Relaxed surfaces of Co3Si (I4/mcm)

Miller indices refer to the conventional cell with roughly a = 4.8 Å, c = 7.3 Å. A slab's termination, or an adsorbate's site, needn't be the most stable one. Unless it was free, the lattice is the bulk crystal's, which may come from another functional.

A (101) slab (36 Co and 12 Si atoms, net moment 9.7 μB), relaxed in r2SCAN with the first 16 atoms held:
48
Lattice="4.7769 0 0 0 8.8277 0 0 0 24.3742" pbc="T T F"
Co 3.414 2.566 11.041
Co 1.009 6.989 11.027
Si 0 0.266 11.181
Co 2.388 0.287 11.195
Co 0 4.663 11.171
Si 2.388 4.684 11.184
Co 1.026 2.384 11.324
Co 3.397 6.789 11.339
Co 3.751 1.274 13.05
Co 1.379 5.697 13.036
Si 0 3.392 13.193
Co 2.388 3.371 13.179
Co 0 7.822 13.204
Si 2.388 7.801 13.19
Co 1.362 1.092 13.333
Co 3.768 5.496 13.347
Si 4.584 2.699 7.049
Co 3.308 4.96 7.041
Si 2.158 7.21 7.034
Co 0.944 0.545 7.057
Co 2.208 2.791 7.18
Co 4.507 7.059 7.237
Co 3.331 0.52 7.293
Co 0.944 4.905 7.274
Co 3.791 3.802 9.009
Co 1.398 8.226 9.032
Co 0.096 1.539 9.126
Co 2.47 5.94 9.064
Si 2.469 1.534 9.213
Si 0.066 5.944 9.24
Co 1.39 3.692 9.322
Co 3.774 8.116 9.334
Co 1.003 4.37 15.041
Si 4.711 6.541 15.134
Co 3.387 8.794 15.053
Si 2.308 2.124 15.161
Co 4.68 2.119 15.248
Co 3.379 4.259 15.343
Co 2.306 6.546 15.31
Co 0.985 8.684 15.366
Co 1.446 3.138 17.081
Co 0.269 5.426 17.138
Co 3.833 7.58 17.1
Co 2.569 0.867 17.194
Si 0.193 0.959 17.326
Co 3.833 3.113 17.317
Si 2.619 5.275 17.34
Co 1.469 7.525 17.333

A (001) slab (24 Co and 8 Si atoms, net moment 1.6 μB), relaxed in r2SCAN with the first 16 atoms held:
32
Lattice="4.7769 0 0 0 4.7769 0 0 0 27.014" pbc="T T F"
Co 1.362 1.026 10.722
Co 3.751 1.362 10.722
Co 1.026 3.414 10.722
Co 3.414 3.751 10.722
Co 0 0 12.555
Si 2.388 0 12.58
Si 0 2.388 12.58
Co 2.388 2.388 12.555
Co 3.397 1.009 14.434
Co 1.009 1.379 14.434
Co 3.768 3.397 14.434
Co 1.379 3.768 14.434
Co 0 0 16.312
Si 2.388 0 16.287
Si 0 2.388 16.287
Co 2.388 2.388 16.312
Co 3.4 1.012 7.018
Co 1.012 1.377 7.018
Co 3.765 3.4 7.018
Co 1.377 3.765 7.018
Co 0 0 8.807
Co 2.388 2.388 8.807
Si 2.388 0 8.919
Si 0 2.388 8.919
Co 3.434 1.046 18.135
Co 1.046 1.343 18.135
Co 3.731 3.434 18.135
Co 1.343 3.731 18.135
Si 2.388 0 19.879
Si 0 2.388 19.879
Co 0 0 20.009
Co 2.388 2.388 20.009

A (100) slab (36 Co and 12 Si atoms, net moment 13.6 μB), relaxed in r2SCAN with the first 16 atoms held:
48
Lattice="4.7769 0 0 0 7.4236 0 0 0 27.3417" pbc="T T F"
Co 1.009 0 11.787
Co 3.751 3.712 11.804
Co 1.362 3.712 12.14
Co 3.397 0 12.157
Co 0 1.878 13.166
Si 2.388 1.853 13.166
Co 0 5.545 13.166
Si 2.388 5.57 13.166
Co 1.379 0 14.175
Co 3.414 3.712 14.192
Co 3.768 0 14.546
Co 1.026 3.712 14.529
Si 0 1.853 15.555
Co 2.388 1.878 15.555
Co 2.388 5.545 15.555
Si 0 5.57 15.555
Co 0.74 0 7.175
Co 3.358 3.712 7.167
Co 3.157 0 7.422
Co 0.972 3.712 7.408
Si 2.065 1.86 8.342
Co 4.46 1.925 8.326
Co 4.46 5.498 8.326
Si 2.065 5.564 8.342
Co 1.178 0 9.441
Co 3.197 3.712 9.465
Co 3.589 0 9.733
Co 0.827 3.712 9.774
Co 2.319 1.883 10.747
Co 2.319 5.541 10.747
Si 4.699 1.824 10.781
Si 4.699 5.599 10.781
Co 1.18 0 16.581
Co 3.868 3.712 16.645
Co 3.579 0 16.93
Co 1.483 3.712 16.876
Co 0.35 1.861 17.89
Si 2.737 1.913 17.92
Si 2.737 5.511 17.92
Co 0.35 5.562 17.89
Co 1.776 0 19.045
Co 4.12 3.712 19.152
Co 4.184 0 19.275
Co 1.636 3.712 19.286
Si 0.646 1.785 20.215
Co 3.021 1.924 20.217
Co 3.021 5.5 20.217
Si 0.646 5.638 20.215

A (110) slab (48 Co and 16 Si atoms, net moment 15.6 μB), relaxed in r2SCAN with the first 23 atoms held:
64
Lattice="6.7555 0 0 0 7.4236 0 0 0 26.1041" pbc="T T F"
Co 5.067 3.712 10.412
Co 0 1.878 10.65
Co 3.378 1.878 10.65
Co 0 5.545 10.65
Co 3.378 5.545 10.65
Co 5.067 0 10.912
Co 1.689 3.712 10.888
Co 0.262 0 12.339
Co 3.116 0 12.339
Si 1.689 1.853 12.339
Si 5.067 1.853 12.339
Co 3.616 3.712 12.339
Co 6.518 3.712 12.339
Si 1.689 5.57 12.339
Si 5.067 5.57 12.339
Co 5.067 0 13.766
Co 1.689 3.712 13.79
Co 0 1.878 14.027
Co 3.378 1.878 14.027
Co 0 5.545 14.027
Co 3.378 5.545 14.027
Co 1.689 0 14.289
Co 5.067 3.712 14.265
Co 1.689 3.712 7.088
Co 5.067 0 7.159
Co 3.392 1.917 7.281
Co 6.741 1.917 7.281
Co 3.392 5.507 7.281
Co 6.741 5.507 7.281
Co 1.689 0 7.499
Co 5.067 3.712 7.503
Co 3.584 0 8.943
Co 6.549 0 8.943
Si 1.689 1.817 9.029
Si 5.067 1.843 9.026
Co 0.243 3.712 8.972
Co 3.135 3.712 8.972
Si 1.689 5.607 9.029
Si 5.067 5.581 9.026
Co 1.689 0 10.443
Co 3.631 0 15.736
Co 6.502 0 15.736
Si 1.689 1.853 15.703
Si 5.067 1.851 15.699
Co 0.243 3.712 15.713
Co 3.134 3.712 15.713
Si 1.689 5.57 15.703
Si 5.067 5.572 15.699
Co 1.689 0 17.189
Co 5.067 3.712 17.158
Co 3.382 1.869 17.388
Co 6.751 1.869 17.388
Co 3.382 5.554 17.388
Co 6.751 5.554 17.388
Co 1.689 3.712 17.599
Co 5.067 0 17.673
Si 1.689 1.863 18.918
Si 5.067 1.88 18.923
Si 5.067 5.544 18.923
Si 1.689 5.56 18.918
Co 3.566 3.712 19.085
Co 6.567 3.712 19.085
Co 0.244 0 19.157
Co 3.134 0 19.157
